Relaxed structures from a DFT study of interstitial H at the metastable form of the coincidence interface of Si-terminated NiSi2(111) with O-terminated α-quartz SiO2(0001)

They can include metastable forms and reference structures, such as a clean host or a free molecule. Learned potentials proposed many of the starting structures, and made any amorphous part.

A slab (HNi37O48Si94, net moment 3.8 μB), relaxed in r2SCAN with the first 33 atoms held:
180
Lattice="9.52 3.2978 0 -7.616 6.5957 0 0 0 39.92" pbc="T T F"
Si -4.725 6.438 15.118
Si 0.007 7.894 15.111
Si -1.216 3.281 15.294
Si 3.422 4.505 15.457
O 3.299 1.285 15.722
O 0.062 6.481 15.89
O -1.65 4.631 16.091
O -0.281 2.346 16.247
O 0.057 9.114 16.187
O -5.008 5.403 16.331
O 2.869 5.795 16.277
O 3.897 3.492 16.68
Si -0.904 5.771 17.042
Si 3.814 1.872 17.183
Si 0.181 2.374 17.831
Si 2.185 5.782 17.799
Si 0.182 8.958 17.827
Si -5.48 5.61 17.904
Si 5.989 5.664 18.043
Ni -1.783 7.681 18.413
Ni 2.107 1.283 18.648
Ni 0.314 4.602 18.624
Ni 4.049 4.513 18.654
Ni 2.094 7.889 18.708
Ni -3.618 4.494 18.822
Ni 7.812 4.509 18.758
Si 5.904 3.304 19.25
Si 0.221 0.179 19.264
Si 2.149 3.438 19.348
Si -1.619 3.474 19.327
Si -3.626 6.698 19.329
Si 3.986 6.716 19.282
Si 0.19 6.78 19.31
O 2.368 9.023 6.498
O -2.161 7.374 6.633
O 0.92 4.12 6.866
O 5.605 5.747 6.885
O 2.717 2.308 7.58
O 7.406 3.977 7.665
O -0.723 0.844 8.048
Si 1.934 9.235 8.041
O 4.072 2.455 8.069
Si 1.76 3.573 8.132
Si -2.754 7.575 8.122
Si 6.479 5.287 8.164
O -3.749 6.403 8.602
O 0.892 8.163 8.633
O -2.021 3.091 8.764
O 2.733 4.646 8.853
O -6.349 6.037 9.072
O 0.669 3.002 9.191
O 5.407 4.818 9.29
O -1.659 7.823 9.288
Si -4.889 6.228 9.723
Si -0.811 3.176 9.827
Si -0.18 8.154 9.831
Si 3.93 4.666 9.937
O -0.832 4.638 10.508
O 7.408 2.966 10.63
O -4.493 4.937 10.627
O 2.665 0.952 10.654
O 3.831 3.349 10.87
O 3.707 5.946 10.898
O 0.284 7.015 10.876
O -1.077 2.08 10.984
Si 3.141 2.12 11.643
Si -0.283 5.693 11.583
Si 7.877 4.062 11.708
Si 4.318 7.216 11.66
O 3.104 8.004 12.362
O 1.822 2.61 12.458
O 0.937 5.095 12.48
O -1.553 6.092 12.497
O 4.264 1.534 12.647
O 9.081 3.496 12.615
O 6.615 4.41 12.677
O 5.369 6.721 12.802
Si 1.166 3.765 13.372
Si -2.433 7.061 13.414
Si 2.333 8.978 13.363
Si 5.896 5.462 13.666
O -0.311 3.441 13.963
O -3.429 6.056 14.233
O 1.32 8.035 14.207
O -6.096 6.474 14.271
O -1.41 7.942 14.333
O 4.644 4.796 14.465
O 2.167 3.958 14.629
O -2.599 2.599 14.845
Si -1.711 7.782 20.76
Si 2.133 1.241 20.898
Si 0.26 4.537 20.887
Si 4.039 4.47 20.884
Si 2.124 7.829 20.937
Si -3.534 4.546 21.002
Si 7.848 4.531 20.963
Ni 0.229 0.138 21.738
Ni 5.945 3.375 21.672
Ni -3.587 6.739 21.738
Ni 0.202 6.738 21.717
Ni 4.051 6.689 21.677
Ni -1.631 3.43 21.753
Ni 2.143 3.429 21.761
Si -5.484 5.612 22.435
Si 2.118 5.635 22.428
Si 5.961 5.594 22.417
Si 0.251 2.324 22.479
Si 4.041 2.32 22.455
Si -1.675 5.641 22.464
Si 0.229 8.921 22.454
Si 0.23 0.132 24.047
Si -1.656 3.434 24.042
Si 2.141 3.424 24.047
Si 5.942 3.406 23.989
Si -3.578 6.727 24.026
Si 0.215 6.737 24.022
Si 4.04 6.711 24.001
Ni 5.952 5.605 24.746
Ni 0.243 2.326 24.83
Ni 4.047 2.318 24.795
Ni -5.474 5.608 24.785
Ni -1.683 5.641 24.808
Ni 2.12 5.639 24.775
Ni 0.222 8.93 24.81
Si 4.035 4.522 25.508
Si 2.151 1.216 25.572
Si -3.568 4.502 25.555
Si 0.218 4.537 25.564
Si 7.848 4.53 25.579
Si -1.677 7.831 25.599
Si 2.132 7.829 25.555
Si 4.049 2.304 27.131
Si -5.452 5.612 27.134
Si 2.114 5.636 27.114
Si 5.948 5.597 27.093
Si -1.69 5.656 27.14
Si 0.238 2.334 27.155
Si 0.231 8.936 27.152
Ni 4.019 4.498 27.782
Ni 2.159 1.213 27.884
Ni -3.549 4.48 27.869
Ni 7.853 4.539 27.903
Ni 0.195 4.56 27.869
Ni -1.675 7.849 27.937
Ni 2.144 7.837 27.856
Si 2.098 3.429 28.646
Si 4.041 6.687 28.619
Si 0.259 0.135 28.683
Si 5.936 3.456 28.733
Si -3.56 6.678 28.708
Si 0.235 6.773 28.694
Si -1.659 3.426 28.756
Si 4.003 4.413 30.089
Si 0.189 4.673 30.228
Si 2.181 7.855 30.228
Si 2.294 1.246 30.297
Si -3.531 4.396 30.283
Si 7.906 4.52 30.261
Si -1.759 7.913 30.401
Ni 4.037 6.623 30.831
Ni 0.368 0.136 30.934
Ni 1.996 3.548 30.888
Ni 6.008 3.587 31.039
Ni -3.536 6.508 30.957
Ni 0.247 6.882 30.957
Ni -1.563 3.396 31.105
Ni 4.011 2.311 31.354
Si 0.344 2.243 31.836
Si -5.431 5.523 31.817
Si -1.589 5.712 31.819
Si 0.283 9.038 31.801
Si 5.908 5.731 32.045
Si 1.999 5.834 31.995
Ni 3.88 4.573 32.327
H 4.96 3.201 32.384
Si 1.883 3.611 33.291
Si -0.507 4.263 33.34
Si 3.955 6.834 33.272
Si -0.162 0.256 33.369
Si -1.658 2.276 33.392

A slab (HNi37O48Si94, net moment 3.8 μB), relaxed in r2SCAN with the first 33 atoms held:
180
Lattice="9.52 3.2978 0 -7.616 6.5957 0 0 0 39.92" pbc="T T F"
Si -4.725 6.438 15.118
Si 0.007 7.894 15.111
Si -1.216 3.281 15.294
Si 3.422 4.505 15.457
O 3.299 1.285 15.722
O 0.062 6.481 15.89
O -1.65 4.631 16.091
O -0.281 2.346 16.247
O 0.057 9.114 16.187
O -5.008 5.403 16.331
O 2.869 5.795 16.277
O 3.897 3.492 16.68
Si -0.904 5.771 17.042
Si 3.814 1.872 17.183
Si 0.181 2.374 17.831
Si 2.185 5.782 17.799
Si 0.182 8.958 17.827
Si -5.48 5.61 17.904
Si 5.989 5.664 18.043
Ni -1.783 7.681 18.413
Ni 2.107 1.283 18.648
Ni 0.314 4.602 18.624
Ni 4.049 4.513 18.654
Ni 2.094 7.889 18.708
Ni -3.618 4.494 18.822
Ni 7.812 4.509 18.758
Si 5.904 3.304 19.25
Si 0.221 0.179 19.264
Si 2.149 3.438 19.348
Si -1.619 3.474 19.327
Si -3.626 6.698 19.329
Si 3.986 6.716 19.282
Si 0.19 6.78 19.31
O 2.367 9.024 6.498
O -2.162 7.374 6.634
O 0.92 4.121 6.865
O 5.605 5.748 6.886
O 2.717 2.308 7.579
O 7.406 3.978 7.665
O -0.723 0.845 8.047
Si 1.934 9.236 8.04
O 4.072 2.456 8.069
Si 1.76 3.574 8.132
Si -2.754 7.575 8.122
Si 6.478 5.288 8.164
O -3.749 6.404 8.603
O 0.891 8.164 8.633
O -2.021 3.091 8.764
O 2.734 4.647 8.853
O -6.349 6.038 9.071
O 0.67 3.003 9.191
O 5.407 4.819 9.291
O -1.659 7.823 9.288
Si -4.89 6.228 9.723
Si -0.811 3.176 9.827
Si -0.18 8.155 9.831
Si 3.93 4.666 9.937
O -0.831 4.638 10.509
O 7.408 2.966 10.631
O -4.494 4.936 10.626
O 2.664 0.951 10.655
O 3.831 3.348 10.869
O 3.706 5.945 10.899
O 0.284 7.015 10.876
O -1.076 2.08 10.984
Si 3.14 2.12 11.643
Si -0.283 5.694 11.583
Si 7.877 4.062 11.708
Si 4.317 7.216 11.66
O 3.103 8.005 12.361
O 1.821 2.612 12.457
O 0.936 5.097 12.482
O -1.554 6.094 12.496
O 4.262 1.535 12.649
O 9.079 3.496 12.617
O 6.614 4.412 12.676
O 5.368 6.722 12.803
Si 1.165 3.766 13.372
Si -2.433 7.061 13.414
Si 2.333 8.978 13.363
Si 5.895 5.463 13.666
O -0.311 3.441 13.963
O -3.429 6.056 14.234
O 1.32 8.034 14.207
O -6.095 6.474 14.27
O -1.409 7.942 14.333
O 4.643 4.797 14.465
O 2.167 3.958 14.629
O -2.599 2.599 14.844
Si -1.712 7.782 20.761
Si 2.134 1.24 20.899
Si 0.259 4.535 20.887
Si 4.039 4.472 20.883
Si 2.122 7.829 20.937
Si -3.537 4.548 21.002
Si 7.847 4.53 20.963
Ni 0.228 0.137 21.738
Ni 5.944 3.376 21.671
Ni -3.586 6.738 21.746
Ni 0.199 6.737 21.717
Ni 4.048 6.691 21.679
Ni -1.635 3.429 21.751
Ni 2.144 3.428 21.757
Si -5.486 5.613 22.438
Si 2.115 5.635 22.425
Si 5.958 5.596 22.419
Si 0.25 2.326 22.47
Si 4.041 2.321 22.457
Si -1.675 5.637 22.468
Si 0.227 8.92 22.453
Si 0.228 0.132 24.046
Si -1.659 3.43 24.04
Si 2.144 3.425 24.041
Si 5.938 3.41 23.988
Si -3.575 6.725 24.035
Si 0.21 6.736 24.022
Si 4.033 6.717 24.003
Ni 0.246 2.331 24.813
Ni 4.05 2.319 24.799
Ni -5.478 5.614 24.793
Ni -1.678 5.629 24.817
Ni 2.113 5.639 24.77
Ni 5.941 5.611 24.751
Ni 0.215 8.931 24.808
Si 4.024 4.524 25.51
Si 2.147 1.223 25.57
Si -3.574 4.508 25.563
Si 0.224 4.531 25.571
Si 7.848 4.539 25.561
Si -1.68 7.821 25.599
Si 2.126 7.828 25.551
Si 0.246 2.335 27.141
Si 4.044 2.302 27.133
Si -5.463 5.615 27.143
Si -1.683 5.641 27.15
Si 2.11 5.641 27.111
Si 5.93 5.609 27.095
Si 0.222 8.935 27.146
Ni 4 4.502 27.786
Ni 2.132 7.833 27.849
Ni 2.148 1.223 27.883
Ni -3.557 4.492 27.884
Ni 0.214 4.545 27.889
Ni 7.856 4.556 27.872
Ni -1.682 7.822 27.939
Si 5.927 3.459 28.647
Si 4.021 6.692 28.636
Si 0.243 0.124 28.67
Si -1.669 3.434 28.742
Si 2.109 3.427 28.696
Si -3.587 6.69 28.719
Si 0.238 6.761 28.695
Si 4.001 4.453 30.114
Si 7.888 4.545 30.22
Si 0.184 4.67 30.237
Si 2.223 1.27 30.289
Si -3.558 4.441 30.289
Si 2.137 7.821 30.26
Si -1.772 7.888 30.401
Ni 0.303 0.137 30.917
Ni 5.998 3.553 30.882
Ni 4.065 6.668 30.852
Ni 1.944 3.523 30.982
Ni -3.656 6.555 30.981
Ni 0.191 6.845 30.955
Ni -1.591 3.446 31.081
Ni 4.013 2.338 31.348
Si 0.254 2.228 31.811
Si -5.541 5.5 31.811
Si -1.74 5.761 31.791
Si 0.213 9.035 31.765
Si 5.926 5.615 31.892
Ni 3.822 4.707 32.345
Si 1.587 5.53 32.321
Si 2.781 2.91 33.043
Si 3.506 6.789 33.216
Si -0.57 4.425 33.257
Si -0.258 0.284 33.358
Si -1.68 2.379 33.391
H 2.18 2.408 34.309

A slab (Ni37O48Si94, net moment 3.8 μB), relaxed in r2SCAN with the first 33 atoms held:
179
Lattice="9.52 3.2978 0 -7.616 6.5957 0 0 0 39.92" pbc="T T F"
Si -4.725 6.438 15.118
Si 0.007 7.894 15.111
Si -1.216 3.281 15.294
Si 3.422 4.505 15.457
O 3.299 1.285 15.722
O 0.062 6.481 15.89
O -1.65 4.631 16.091
O -0.281 2.346 16.247
O 0.057 9.114 16.187
O -5.008 5.403 16.331
O 2.869 5.795 16.277
O 3.897 3.492 16.68
Si -0.904 5.771 17.042
Si 3.814 1.872 17.183
Si 0.181 2.374 17.831
Si 2.185 5.782 17.799
Si 0.182 8.958 17.827
Si -5.48 5.61 17.904
Si 5.989 5.664 18.043
Ni -1.783 7.681 18.413
Ni 2.107 1.283 18.648
Ni 0.314 4.602 18.624
Ni 4.049 4.513 18.654
Ni 2.094 7.889 18.708
Ni -3.618 4.494 18.822
Ni 7.812 4.509 18.758
Si 5.904 3.304 19.25
Si 0.221 0.179 19.264
Si 2.149 3.438 19.348
Si -1.619 3.474 19.327
Si -3.626 6.698 19.329
Si 3.986 6.716 19.282
Si 0.19 6.78 19.31
O 2.369 9.021 6.5
O -2.161 7.375 6.634
O 0.917 4.116 6.867
O 5.606 5.744 6.883
O 2.715 2.304 7.582
O 7.406 3.974 7.665
O -0.723 0.841 8.049
Si 1.934 9.232 8.042
O 4.07 2.453 8.07
Si 1.758 3.57 8.133
Si -2.755 7.573 8.122
Si 6.478 5.284 8.163
O -3.75 6.401 8.601
O 0.891 8.16 8.634
O -2.023 3.088 8.763
O 2.731 4.644 8.853
O -6.35 6.033 9.074
O 0.667 3 9.193
O 5.405 4.815 9.288
O -1.66 7.82 9.289
Si -4.889 6.227 9.723
Si -0.814 3.176 9.828
Si -0.181 8.153 9.831
Si 3.929 4.665 9.935
O -0.834 4.639 10.506
O 7.408 2.966 10.628
O -4.491 4.939 10.629
O 2.664 0.953 10.651
O 3.83 3.35 10.872
O 3.707 5.948 10.893
O 0.282 7.015 10.879
O -1.082 2.082 10.987
Si 3.141 2.119 11.643
Si -0.283 5.691 11.583
Si 7.878 4.059 11.707
Si 4.321 7.214 11.66
O 3.109 7.998 12.368
O 1.823 2.606 12.46
O 0.939 5.091 12.476
O -1.551 6.088 12.501
O 4.266 1.53 12.643
O 9.087 3.492 12.607
O 6.62 4.402 12.683
O 5.375 6.714 12.797
Si 1.166 3.763 13.372
Si -2.432 7.058 13.414
Si 2.335 8.976 13.363
Si 5.898 5.457 13.666
O -0.31 3.441 13.963
O -3.43 6.055 14.233
O 1.319 8.036 14.206
O -6.096 6.474 14.271
O -1.41 7.941 14.334
O 4.644 4.796 14.465
O 2.167 3.958 14.629
O -2.599 2.598 14.845
Si -1.713 7.782 20.761
Si 2.13 1.244 20.897
Si 0.26 4.537 20.886
Si 4.039 4.471 20.884
Si 2.122 7.83 20.937
Si -3.537 4.55 21.002
Si 7.847 4.529 20.963
Ni 0.227 0.137 21.743
Ni -1.633 3.43 21.749
Ni 5.943 3.376 21.676
Ni -3.591 6.742 21.744
Ni 0.2 6.739 21.718
Ni 4.049 6.691 21.678
Ni 2.144 3.431 21.762
Si -5.486 5.613 22.441
Si 2.116 5.637 22.43
Si 5.959 5.597 22.418
Si 0.251 2.326 22.473
Si 4.039 2.323 22.464
Si -1.678 5.64 22.462
Si 0.227 8.921 22.458
Si -1.659 3.432 24.037
Si 2.143 3.428 24.046
Si 5.938 3.41 23.994
Si -3.583 6.731 24.033
Si 0.209 6.738 24.023
Si 4.035 6.716 24.003
Si 0.226 0.13 24.05
Ni 5.947 5.612 24.75
Ni 0.245 2.329 24.817
Ni 4.046 2.322 24.813
Ni -5.479 5.609 24.798
Ni -1.689 5.636 24.802
Ni 2.114 5.644 24.778
Ni 0.214 8.929 24.816
Si 4.03 4.531 25.507
Si 2.144 1.218 25.573
Si -3.572 4.507 25.57
Si 0.214 4.536 25.553
Si 7.848 4.537 25.568
Si -1.681 7.821 25.605
Si 2.126 7.832 25.567
Si 0.243 2.335 27.143
Si 4.045 2.303 27.148
Si -1.694 5.65 27.137
Si 2.112 5.643 27.117
Si 5.939 5.607 27.097
Si -5.461 5.611 27.151
Si 0.226 8.933 27.157
Ni 4.015 4.508 27.782
Ni 2.146 1.215 27.885
Ni -3.549 4.487 27.891
Ni 7.86 4.549 27.88
Ni 0.193 4.557 27.852
Ni -1.681 7.823 27.945
Ni 2.136 7.838 27.87
Si 2.1 3.44 28.628
Si 4.028 6.693 28.648
Si 0.245 0.129 28.702
Si 5.932 3.454 28.657
Si -3.586 6.687 28.727
Si 0.237 6.76 28.7
Si -1.66 3.424 28.757
Si 4.017 4.436 30.122
Si 7.903 4.531 30.24
Si 0.175 4.673 30.201
Si 2.23 1.283 30.296
Si -3.537 4.418 30.304
Si 2.148 7.827 30.281
Si -1.778 7.879 30.419
Ni 6.004 3.538 30.891
Ni 1.972 3.576 30.857
Ni 4.082 6.656 30.864
Ni 0.321 0.149 30.959
Ni -3.647 6.534 30.985
Ni 0.199 6.838 30.963
Ni -1.551 3.411 31.1
Ni 3.986 2.34 31.329
Si -5.529 5.488 31.836
Si -1.725 5.729 31.793
Si 0.214 9.021 31.778
Si 0.348 2.238 31.919
Si 5.91 5.581 31.918
Ni 3.755 4.648 32.35
Si 1.589 5.48 32.3
Si 2.582 2.783 33.015
Si 3.535 6.763 33.213
Si -0.559 4.385 33.269
Si -0.278 0.24 33.387
Si -1.696 2.355 33.397

A slab (HNi37O48Si94, net moment 3.8 μB), relaxed in r2SCAN with the first 33 atoms held:
180
Lattice="9.52 3.2978 0 -7.616 6.5957 0 0 0 39.92" pbc="T T F"
Si -4.725 6.438 15.118
Si 0.007 7.894 15.111
Si -1.216 3.281 15.294
Si 3.422 4.505 15.457
O 3.299 1.285 15.722
O 0.062 6.481 15.89
O -1.65 4.631 16.091
O -0.281 2.346 16.247
O 0.057 9.114 16.187
O -5.008 5.403 16.331
O 2.869 5.795 16.277
O 3.897 3.492 16.68
Si -0.904 5.771 17.042
Si 3.814 1.872 17.183
Si 0.181 2.374 17.831
Si 2.185 5.782 17.799
Si 0.182 8.958 17.827
Si -5.48 5.61 17.904
Si 5.989 5.664 18.043
Ni -1.783 7.681 18.413
Ni 2.107 1.283 18.648
Ni 0.314 4.602 18.624
Ni 4.049 4.513 18.654
Ni 2.094 7.889 18.708
Ni -3.618 4.494 18.822
Ni 7.812 4.509 18.758
Si 5.904 3.304 19.25
Si 0.221 0.179 19.264
Si 2.149 3.438 19.348
Si -1.619 3.474 19.327
Si -3.626 6.698 19.329
Si 3.986 6.716 19.282
Si 0.19 6.78 19.31
O 2.374 9.028 6.499
O -2.167 7.369 6.63
O 0.914 4.116 6.867
O 5.608 5.75 6.881
O 2.712 2.304 7.58
O 7.408 3.979 7.66
O -0.722 0.846 8.047
Si 1.935 9.236 8.041
O 4.068 2.453 8.064
Si 1.756 3.57 8.133
Si -2.758 7.572 8.119
Si 6.479 5.287 8.161
O -3.752 6.403 8.603
O 0.89 8.163 8.628
O -2.023 3.09 8.764
O 2.731 4.644 8.851
O -6.351 6.036 9.076
O 0.668 3 9.194
O 5.405 4.815 9.283
O -1.66 7.822 9.282
Si -4.891 6.227 9.726
Si -0.813 3.175 9.829
Si -0.181 8.154 9.826
Si 3.929 4.664 9.932
O -0.833 4.637 10.51
O 7.406 2.965 10.626
O -4.494 4.936 10.628
O 2.664 0.95 10.657
O 3.832 3.346 10.866
O 3.708 5.944 10.894
O 0.284 7.014 10.87
O -1.083 2.079 10.986
Si 3.139 2.122 11.643
Si -0.285 5.695 11.582
Si 7.879 4.056 11.706
Si 4.322 7.21 11.66
O 3.11 7.992 12.371
O 1.819 2.616 12.454
O 0.934 5.101 12.482
O -1.556 6.099 12.492
O 9.09 3.488 12.603
O 4.26 1.538 12.652
O 6.622 4.399 12.685
O 5.379 6.711 12.795
Si 1.165 3.769 13.372
Si -2.435 7.063 13.414
Si 2.337 8.974 13.362
Si 5.899 5.455 13.666
O -0.311 3.442 13.963
O -3.43 6.056 14.232
O 1.319 8.036 14.206
O -6.096 6.474 14.27
O -1.41 7.941 14.334
O 4.644 4.795 14.465
O 2.167 3.959 14.628
O -2.599 2.597 14.846
Si -1.715 7.782 20.762
Si 2.13 1.248 20.895
Si 0.259 4.537 20.886
Si 4.039 4.472 20.883
Si 2.121 7.83 20.935
Si 7.845 4.529 20.963
Si -3.539 4.555 21.003
Ni 0.229 0.139 21.738
Ni -1.637 3.43 21.746
Ni 5.942 3.375 21.681
Ni -3.595 6.749 21.749
Ni 0.199 6.737 21.721
Ni 4.049 6.693 21.678
Ni 2.146 3.433 21.765
Si -5.489 5.613 22.444
Si 2.117 5.639 22.433
Si 5.957 5.598 22.423
Si 0.25 2.328 22.467
Si 4.039 2.328 22.477
Si -1.682 5.641 22.46
Si 0.23 8.921 22.456
Si 0.23 0.134 24.042
Si -1.667 3.433 24.034
Si 2.144 3.43 24.049
Si 5.94 3.409 24.001
Si -3.592 6.74 24.037
Si 0.204 6.736 24.022
Si 4.031 6.712 24.002
Ni 0.24 2.336 24.806
Ni 4.049 2.333 24.839
Ni -5.484 5.603 24.805
Ni -1.703 5.636 24.796
Ni 2.109 5.643 24.784
Ni 5.941 5.61 24.759
Ni 0.227 8.93 24.808
Si 0.205 4.542 25.547
Si 4.022 4.543 25.54
Si 2.136 1.22 25.556
Si -3.579 4.504 25.575
Si 7.85 4.537 25.56
Si -1.669 7.824 25.595
Si 2.123 7.825 25.575
Si 0.24 2.343 27.129
Si -1.708 5.647 27.123
Si 2.102 5.642 27.127
Si 5.927 5.61 27.108
Si 0.241 8.938 27.148
Si 4.054 2.319 27.167
Si -5.469 5.6 27.153
Ni 4.004 4.534 27.838
Ni 0.171 4.563 27.84
Ni 2.142 1.212 27.861
Ni -3.566 4.481 27.913
Ni 7.861 4.555 27.868
Ni -1.643 7.826 27.926
Ni 2.131 7.827 27.89
Si 2.082 3.435 28.614
Si 5.936 3.454 28.628
Si -3.568 6.711 28.632
Si 0.251 0.145 28.681
Si 4.025 6.706 28.716
Si -1.674 3.417 28.758
Si 0.242 6.749 28.764
Si 3.997 4.434 30.208
Si 7.914 4.538 30.226
Si 0.143 4.623 30.173
Si 2.26 1.236 30.294
Si -3.557 4.432 30.332
Si 2.145 7.833 30.254
Si -1.69 7.885 30.408
Ni 1.893 3.452 30.828
Ni 6.038 3.51 30.836
Ni -3.522 6.6 30.838
Ni 0.323 0.134 30.938
Ni 4.05 6.722 30.975
Ni -1.598 3.391 31.118
Ni 0.289 6.771 31.092
Ni 3.994 2.375 31.361
Si -5.428 5.629 31.759
Si -1.713 5.73 31.768
Si 0.215 9.006 31.783
Si 5.829 5.537 31.855
Si 0.295 2.177 31.953
Ni 3.471 4.747 32.373
Si 1.2 4.94 32.459
Si 2.434 6.909 32.658
Si 2.564 2.725 33.024
H -5.169 5.783 33.218
Si -1.812 2.179 33.332
Si 9.241 3.448 33.401
Si -0.917 4.31 33.384
